Relaxed surfaces of HgCrO4 (Cmcm)

Miller indices refer to the conventional cell with roughly a = 5.7 Å, b = 9.0 Å, c = 7.0 Å. A slab's termination, or an adsorbate's site, needn't be the most stable one. Unless it was free, the lattice is the bulk crystal's, which may come from another functional.

A (112) slab with H2O added as an adsorbate (Cr12H2Hg12O49), relaxed in r2SCAN+U with the first 22 atoms held:
75
Lattice="10.5073 0 0 -1.0077 11.9682 0 0 0 23.5261" pbc="T T F"
O -0.422 10.781 5.497
O 4.832 10.781 5.496
O 2.713 11.697 6.681
O 7.967 11.696 6.683
Cr 4.217 11.15 6.889
Cr 9.471 11.151 6.89
O 4.732 5.747 7.083
O 9.986 5.746 7.082
O 3.923 3.124 7.163
O 9.177 3.124 7.162
Hg 2.467 1.661 7.466
Hg 7.72 1.662 7.466
Hg 4.383 7.717 7.525
Hg 9.637 7.716 7.524
O 6.098 0.402 7.649
O 0.843 0.403 7.65
O 4.159 9.722 7.9
O 9.414 9.722 7.902
Cr 4.733 4.323 7.993
Cr 9.987 4.322 7.993
O 1.013 3.841 8.3
O 6.266 3.841 8.3
O 2.15 7.075 8.564
O 7.405 7.057 8.566
O 4.035 4.609 9.402
O 9.289 4.613 9.4
O 0.014 7.824 9.932
O 5.262 7.808 9.924
O 2.486 1.769 10.007
O 7.764 1.754 10.01
Cr 1.598 7.348 10.047
Cr 6.842 7.323 10.047
O 0.732 11.121 10.172
O 5.996 11.106 10.192
Hg 7.355 3.826 10.519
Hg 2.094 3.851 10.515
Hg 4.222 9.831 10.466
Hg 9.463 9.824 10.476
O 7.691 8.516 10.767
O 2.449 8.55 10.756
Cr 2.584 0.341 10.907
Cr 7.846 0.333 10.928
O 1.688 5.941 10.982
O 6.917 5.908 10.978
O 8.423 11.831 11.042
O 3.164 11.851 10.991
O 5.399 3.049 11.634
O 0.15 3.113 11.617
O 2.042 0.571 12.408
O 7.281 0.587 12.408
O 3.206 3.827 12.797
O 8.449 3.882 12.784
Cr 9.988 3.398 13.044
O 9.453 9.902 12.977
O 4.149 9.967 13.017
Cr 4.738 3.343 13.058
O 8.64 7.242 13.303
O 3.359 7.282 13.307
Hg 3.977 11.948 13.428
Hg 9.332 11.95 13.436
Hg 1.769 6.011 13.515
Hg 7.023 5.986 13.489
O 9.998 1.979 13.938
O 0.313 4.603 13.868
O 5.569 4.557 13.86
O 4.755 1.916 13.979
Cr 4.235 8.527 14.015
Cr 9.485 8.508 14.001
O 5.77 8.041 14.097
O 0.504 8.033 14.176
O 8.89 8.911 15.416
O 3.716 8.859 15.457
O 9.391 11.55 15.925
H 9.147 10.611 16.034
H 9.719 0.097 16.371

A (112) slab with H2O added as an adsorbate (Cr12H2Hg12O49), relaxed in r2SCAN+U with the first 22 atoms held:
75
Lattice="10.5073 0 0 -1.0077 11.9682 0 0 0 23.5261" pbc="T T F"
O -0.422 10.781 5.497
O 4.832 10.781 5.496
O 2.713 11.697 6.681
O 7.967 11.696 6.683
Cr 4.217 11.15 6.889
Cr 9.471 11.151 6.89
O 4.732 5.747 7.083
O 9.986 5.746 7.082
O 3.923 3.124 7.163
O 9.177 3.124 7.162
Hg 2.467 1.661 7.466
Hg 7.72 1.662 7.466
Hg 4.383 7.717 7.525
Hg 9.637 7.716 7.524
O 6.098 0.402 7.649
O 0.843 0.403 7.65
O 4.159 9.722 7.9
O 9.414 9.722 7.902
Cr 4.733 4.323 7.993
Cr 9.987 4.322 7.993
O 1.013 3.841 8.3
O 6.266 3.841 8.3
O 2.18 7.029 8.59
O 7.41 7.056 8.565
O 4.036 4.606 9.401
O 9.29 4.607 9.402
O 0.042 7.776 9.934
O 5.286 7.816 9.93
O 2.424 1.768 10.04
O 7.708 1.777 9.979
Cr 6.861 7.34 10.045
Cr 1.618 7.311 10.065
O 0.655 11.108 10.223
O 5.896 11.129 10.208
Hg 2.078 3.836 10.544
Hg 7.332 3.849 10.517
Hg 4.169 9.842 10.491
Hg 9.447 9.828 10.493
O 7.719 8.551 10.75
O 2.459 8.531 10.772
Cr 7.757 0.37 10.92
Cr 2.499 0.349 10.967
O 1.707 5.908 11.018
O 6.94 5.934 10.987
O 3.07 11.858 11.086
O 8.32 11.856 11.073
O 0.115 3.066 11.68
O 5.382 3.084 11.673
O 1.928 0.602 12.44
O 7.181 0.684 12.38
O 8.417 3.871 12.802
O 3.183 3.805 12.859
Cr 4.723 3.348 13.105
Cr 9.941 3.368 13.091
O 9.384 9.928 13.053
O 4.111 9.955 13.073
O 8.566 7.262 13.297
O 3.276 7.294 13.388
Hg 6.974 5.994 13.521
Hg 4.008 11.941 13.491
Hg 9.087 11.936 13.479
Hg 1.709 6.002 13.578
O 0.272 4.574 13.912
O 5.534 4.574 13.915
O 4.772 1.918 14.019
O 9.913 1.949 14.006
Cr 4.168 8.536 14.092
Cr 9.372 8.52 14.064
O 5.697 8.037 14.203
O 0.373 8.033 14.325
O 7.039 11.163 15.006
H 7.299 10.252 15.232
O 8.677 8.897 15.438
O 3.637 8.897 15.523
H 7.044 11.636 15.844

A (112) slab with NH3 added as an adsorbate (Cr12H3Hg12NO48), relaxed in r2SCAN+U with the first 22 atoms held:
76
Lattice="10.5073 0 0 -1.0077 11.9682 0 0 0 23.5261" pbc="T T F"
O -0.422 10.781 5.497
O 4.832 10.781 5.496
O 2.713 11.697 6.681
O 7.967 11.696 6.683
Cr 4.217 11.15 6.889
Cr 9.471 11.151 6.89
O 4.732 5.747 7.083
O 9.986 5.746 7.082
O 3.923 3.124 7.163
O 9.177 3.124 7.162
Hg 2.467 1.661 7.466
Hg 7.72 1.662 7.466
Hg 4.383 7.717 7.525
Hg 9.637 7.716 7.524
O 6.098 0.402 7.649
O 0.843 0.403 7.65
O 4.159 9.722 7.9
O 9.414 9.722 7.902
Cr 4.733 4.323 7.993
Cr 9.987 4.322 7.993
O 1.013 3.841 8.3
O 6.266 3.841 8.3
O 7.394 7.09 8.535
O 2.204 7.025 8.669
O 4.002 4.578 9.4
O 9.299 4.633 9.399
O 2.547 1.654 9.934
O 7.849 1.808 9.917
O 5.278 7.887 9.917
Cr 6.857 7.365 10.025
O 0.061 7.794 9.98
Cr 1.64 7.362 10.13
O 0.838 10.991 10.11
O 6.193 11.143 10.073
Hg 2.091 3.738 10.519
Hg 7.394 3.848 10.516
Hg 4.359 9.874 10.459
Hg 9.501 9.852 10.474
O 7.753 8.529 10.735
Cr 2.663 0.237 10.845
Cr 8.006 0.381 10.812
O 2.468 8.574 10.793
O 6.912 5.946 10.93
O 3.262 11.787 10.936
O 8.598 11.937 10.884
O 1.798 5.936 11.136
O 5.469 3.024 11.614
O 0.202 3.11 11.616
O 2.105 0.484 12.323
O 7.464 0.602 12.313
O 3.247 3.837 12.722
O 8.417 3.867 12.718
O 4.482 10.094 12.882
Cr 4.776 3.335 13.019
Cr 9.962 3.37 13.036
O 9.265 10.011 12.991
Hg 2.123 6.142 13.167
O 8.618 7.301 13.328
O 5.141 7.456 13.265
Hg 10.163 0.012 13.434
Hg 5.171 0.052 13.361
Hg 7.051 5.983 13.435
O 0.627 8.122 13.462
O 5.591 4.528 13.848
O 0.214 4.517 13.864
Cr 9.624 8.532 13.85
O 4.751 1.929 13.962
O 9.972 1.935 13.968
Cr 5.039 8.892 14.053
O 6.452 9.328 14.622
N 2.549 6.446 15.199
H 3.057 7.36 15.293
O 3.972 8.765 15.258
O 9.543 8.738 15.405
H 3.112 5.693 15.58
H 1.666 6.489 15.699

A (112) slab with NH3 added as an adsorbate (Cr12H3Hg12NO48), relaxed in r2SCAN+U with the first 22 atoms held:
76
Lattice="10.5073 0 0 -1.0077 11.9682 0 0 0 23.5261" pbc="T T F"
O -0.422 10.781 5.497
O 4.832 10.781 5.496
O 2.713 11.697 6.681
O 7.967 11.696 6.683
Cr 4.217 11.15 6.889
Cr 9.471 11.151 6.89
O 4.732 5.747 7.083
O 9.986 5.746 7.082
O 3.923 3.124 7.163
O 9.177 3.124 7.162
Hg 2.467 1.661 7.466
Hg 7.72 1.662 7.466
Hg 4.383 7.717 7.525
Hg 9.637 7.716 7.524
O 6.098 0.402 7.649
O 0.843 0.403 7.65
O 4.159 9.722 7.9
O 9.414 9.722 7.902
Cr 4.733 4.323 7.993
Cr 9.987 4.322 7.993
O 1.013 3.841 8.3
O 6.266 3.841 8.3
O 7.412 7.161 8.545
O 2.147 7.115 8.593
O 4.046 4.623 9.405
O 9.257 4.586 9.398
O -0.069 7.842 9.907
O 5.222 7.865 9.882
O 2.767 1.719 9.967
O 7.936 1.76 9.969
Cr 6.836 7.43 10.025
O 6.197 11.176 10.049
Cr 1.526 7.331 10.065
O 0.976 11.114 10.104
Hg 9.596 9.821 10.428
Hg 2.185 3.808 10.507
Hg 7.334 3.897 10.522
Hg 4.252 9.762 10.459
O 7.644 8.635 10.748
Cr 8.066 0.326 10.789
O 8.642 11.836 10.82
Cr 2.827 0.298 10.864
O 1.55 5.901 10.941
O 2.345 8.474 10.861
O 6.95 6.043 10.96
O 3.402 11.748 11.018
O 0.276 3.04 11.578
O 5.709 2.98 11.758
O 2.219 0.547 12.345
O 7.574 0.508 12.396
O 3.386 4.093 12.541
O 8.597 3.883 12.719
O 4.717 9.614 12.738
O 9.631 10.076 12.919
Cr 10.116 3.39 12.995
Cr 4.887 3.602 13.041
O 8.894 7.386 13.216
Hg 5.77 0.128 13.26
O 3.633 7.143 13.26
Hg 10.396 0.061 13.377
Hg 1.96 5.997 13.434
Hg 7.23 6.218 13.457
O 0.447 4.604 13.77
O 5.722 4.864 13.751
H 2.256 11.9 13.77
Cr 4.468 8.451 13.916
Cr 9.748 8.637 13.933
O 10.118 1.975 13.95
O 0.776 8.173 14.016
O 4.725 2.433 14.129
N 3.047 11.729 14.401
O 5.906 7.93 14.455
H 3.069 10.758 14.753
H 4.02 0.442 15.15
O 3.67 9.134 15.122
O 9.219 8.973 15.372
